Relaxed structures from a DFT study of BH3 adsorbed on bare NiAl(110)

They can include metastable forms and reference structures, such as a clean host or a free molecule. Learned potentials proposed many of the starting structures, and made any amorphous part.

A slab (Al32BH3Ni32), relaxed in r2SCAN+rVV10 with the first 32 atoms held:
68
Lattice="11.4299 0 0 -5.7149 8.0822 0 0 0 23" pbc="T T F"
Al 1.429 0 5
Al 4.286 0 5
Al 7.144 0 5
Al 10.001 0 5
Ni 0 2.021 5
Ni 2.857 2.021 5
Ni 5.715 2.021 5
Ni 8.572 2.021 5
Al -1.429 4.041 5
Al 1.429 4.041 5
Al 4.286 4.041 5
Al 7.144 4.041 5
Ni -2.857 6.062 5
Ni 0 6.062 5
Ni 2.857 6.062 5
Ni 5.715 6.062 5
Ni 0 0 7.021
Ni 2.857 0 7.021
Ni 5.715 0 7.021
Ni 8.572 0 7.021
Al -1.429 2.021 7.021
Al 1.429 2.021 7.021
Al 4.286 2.021 7.021
Al 7.144 2.021 7.021
Ni -2.857 4.041 7.021
Ni 0 4.041 7.021
Ni 2.857 4.041 7.021
Ni 5.715 4.041 7.021
Al -4.286 6.062 7.021
Al -1.429 6.062 7.021
Al 1.429 6.062 7.021
Al 4.286 6.062 7.021
Al 7.143 0.003 9.034
Ni -0.001 2.01 9.038
Ni 2.855 2.009 9.039
Ni 5.718 2.022 9.005
Ni 8.571 2.022 9.011
Al -1.427 4.044 9.018
Al 4.284 4.044 9.017
Al 7.145 4.037 9.028
Al 1.428 4.057 9.03
Ni -2.871 6.054 9.014
Ni -0.005 6.069 9.014
Ni 2.861 6.07 9.011
Ni 5.73 6.056 9.016
Al 4.263 0 9.075
Al 10.025 0.001 9.074
Al -4.286 8.077 9.074
Ni 5.734 0.014 10.942
Ni 8.552 0.011 10.941
Ni -2.846 4.054 10.918
Ni -0.017 4.075 10.934
Ni 2.878 4.076 10.937
Ni 5.702 4.055 10.921
Ni 0.033 0.095 11.092
Ni 2.827 0.087 11.092
Al 7.147 2.043 11.146
Al 1.427 2.145 11.082
Al 4.32 2.059 11.117
Al 9.967 2.061 11.125
Al 7.15 6.004 11.148
Al -1.427 6.08 11.113
Al 1.426 6.074 11.147
Al 4.284 6.083 11.107
B -4.286 7.664 12.596
H 0.368 0.226 12.835
H 2.488 0.219 12.845
H -4.299 6.633 13.248

A slab (Al32BH3Ni32), relaxed in rev-vdW-DF2 with the first 32 atoms held:
68
Lattice="11.5225 0 0 -5.7612 8.1476 0 0 0 23.1863" pbc="T T F"
Al 1.441 0 5.04
Al 4.321 0 5.04
Al 7.202 0 5.04
Al 10.082 0 5.04
Ni 0 2.037 5.04
Ni 2.88 2.037 5.04
Ni 5.761 2.037 5.04
Ni 8.641 2.037 5.04
Al -1.441 4.074 5.04
Al 1.441 4.074 5.04
Al 4.321 4.074 5.04
Al 7.202 4.074 5.04
Ni -2.88 6.111 5.04
Ni 0 6.111 5.04
Ni 2.88 6.111 5.04
Ni 5.761 6.111 5.04
Ni 0 0 7.078
Ni 2.88 0 7.078
Ni 5.761 0 7.078
Ni 8.641 0 7.078
Al -1.441 2.037 7.078
Al 1.441 2.037 7.078
Al 4.321 2.037 7.078
Al 7.202 2.037 7.078
Ni -2.88 4.074 7.078
Ni 0 4.074 7.078
Ni 2.88 4.074 7.078
Ni 5.761 4.074 7.078
Al -4.321 6.111 7.078
Al -1.441 6.111 7.078
Al 1.441 6.111 7.078
Al 4.321 6.111 7.078
Al 4.316 0.003 9.107
Al 7.218 0 9.139
Ni -0.001 2.022 9.089
Ni 2.881 2.041 9.083
Ni 5.76 2.036 9.082
Ni 8.647 2.022 9.115
Al -1.44 4.079 9.11
Al 1.435 4.075 9.096
Al 4.322 4.064 9.107
Al 7.209 4.07 9.095
Ni -2.885 6.111 9.087
Ni -0.005 6.115 9.072
Ni 2.904 6.116 9.141
Ni 5.755 6.103 9.086
Al -4.33 8.145 9.131
Al 4.313 8.143 9.112
Ni 2.893 0.006 11.035
Ni 5.736 0 11.025
Ni -2.888 4.089 11.032
Ni 0.012 4.091 11.036
Ni 2.864 4.078 11.018
Ni 5.783 4.064 11.009
Ni 11.446 0.036 11.08
Ni 8.678 0.068 11.155
Al 1.448 2.042 11.23
Al -1.424 2.115 11.212
Al 7.177 2.058 11.224
Al -4.324 6.125 11.223
Al -1.445 6.114 11.246
Al 1.418 6.113 11.195
Al 4.322 2.049 11.251
Al 4.364 6.037 11.28
B 4.311 7.723 12.724
H 3.079 8.143 12.826
H 4.243 6.522 13.107
H 10.724 0.149 13.562

A slab (Al32BH3Ni32), relaxed in vdW-DF2 with the first 32 atoms held:
68
Lattice="11.7522 0 0 -5.8761 8.3101 0 0 0 23.6486" pbc="T T F"
Al 1.469 0 5.141
Al 4.407 0 5.141
Al 7.346 0 5.141
Al 10.283 0 5.141
Ni 0 2.078 5.141
Ni 2.938 2.078 5.141
Ni 5.876 2.078 5.141
Ni 8.814 2.078 5.141
Al -1.469 4.155 5.141
Al 1.469 4.155 5.141
Al 4.407 4.155 5.141
Al 7.346 4.155 5.141
Ni -2.938 6.233 5.141
Ni 0 6.233 5.141
Ni 2.938 6.233 5.141
Ni 5.876 6.233 5.141
Ni 0 0 7.219
Ni 2.938 0 7.219
Ni 5.876 0 7.219
Ni 8.814 0 7.219
Al -1.469 2.078 7.219
Al 1.469 2.078 7.219
Al 4.407 2.078 7.219
Al 7.346 2.078 7.219
Ni -2.938 4.155 7.219
Ni 0 4.155 7.219
Ni 2.938 4.155 7.219
Ni 5.876 4.155 7.219
Al -4.407 6.233 7.219
Al -1.469 6.233 7.219
Al 1.469 6.233 7.219
Al 4.407 6.233 7.219
Ni 2.935 2.078 9.25
Ni 5.88 2.073 9.249
Ni 0 6.239 9.238
Al 4.403 0.002 9.302
Ni -0.004 2.058 9.259
Ni 8.82 2.06 9.281
Al 4.409 4.14 9.295
Al -1.468 4.165 9.297
Al 1.463 4.153 9.287
Al 7.352 4.15 9.285
Ni -2.945 6.235 9.252
Ni 2.963 6.235 9.307
Ni 5.866 6.225 9.255
Al -4.424 8.305 9.332
Al 1.494 8.309 9.345
Al 4.397 8.303 9.32
Ni 5.893 4.141 11.243
Ni 2.929 4.16 11.25
Ni 2.944 0.004 11.274
Ni 11.672 0.026 11.337
Ni -2.945 4.173 11.265
Ni 0.012 4.172 11.271
Ni -0.021 8.307 11.265
Ni 8.862 0.076 11.419
Al -1.452 2.171 11.419
Al -4.404 6.237 11.446
Al 1.442 6.229 11.418
Al 1.48 2.084 11.461
Al 4.408 2.085 11.482
Al 7.317 2.099 11.456
Al -1.474 6.236 11.478
Al 4.457 6.154 11.52
B 4.373 7.786 13.086
H 3.22 8.255 13.211
H 4.313 6.594 13.405
H 11.046 0.04 13.772

A slab (Al32BH3Ni32), relaxed in RPBE with the first 32 atoms held:
68
Lattice="11.6665 0 0 -5.8332 8.2494 0 0 0 23.4761" pbc="T T F"
Al 1.459 0 5.104
Al 4.375 0 5.104
Al 7.292 0 5.104
Al 10.208 0 5.104
Ni 0 2.063 5.104
Ni 2.916 2.063 5.104
Ni 5.833 2.063 5.104
Ni 8.749 2.063 5.104
Al -1.459 4.125 5.104
Al 1.459 4.125 5.104
Al 4.375 4.125 5.104
Al 7.292 4.125 5.104
Ni -2.916 6.188 5.104
Ni 0 6.188 5.104
Ni 2.916 6.188 5.104
Ni 5.833 6.188 5.104
Ni 0 0 7.166
Ni 2.916 0 7.166
Ni 5.833 0 7.166
Ni 8.749 0 7.166
Al -1.459 2.063 7.166
Al 1.459 2.063 7.166
Al 4.375 2.063 7.166
Al 7.292 2.063 7.166
Ni -2.916 4.125 7.166
Ni 0 4.125 7.166
Ni 2.916 4.125 7.166
Ni 5.833 4.125 7.166
Al -4.375 6.188 7.166
Al -1.459 6.188 7.166
Al 1.459 6.188 7.166
Al 4.375 6.188 7.166
Al 4.37 0.003 9.225
Ni -0.001 2.047 9.2
Ni 8.756 2.046 9.225
Ni 2.916 2.066 9.192
Ni 5.832 2.061 9.192
Al -1.458 4.13 9.228
Al 1.453 4.126 9.215
Al 4.376 4.115 9.225
Al 7.298 4.12 9.213
Ni -2.922 6.188 9.196
Ni -0.005 6.192 9.182
Ni 5.826 6.178 9.197
Al 4.369 8.245 9.233
Ni 2.942 6.192 9.251
Al -4.385 8.246 9.251
Al 1.476 8.248 9.26
Ni 2.929 0.005 11.186
Ni 5.805 0 11.175
Ni 11.589 0.035 11.236
Ni -2.925 4.138 11.181
Ni 0.011 4.14 11.187
Ni 2.903 4.132 11.167
Ni 5.853 4.116 11.159
Ni 8.792 0.068 11.312
Al -1.442 2.137 11.334
Al 1.468 2.07 11.347
Al 7.266 2.082 11.343
Al -4.377 6.199 11.341
Al 1.433 6.189 11.314
Al 4.376 2.075 11.368
Al 4.42 6.124 11.415
Al -1.463 6.189 11.364
B 4.353 7.803 12.896
H 3.131 8.236 13.004
H 4.284 6.601 13.273
H 10.861 0.13 13.716
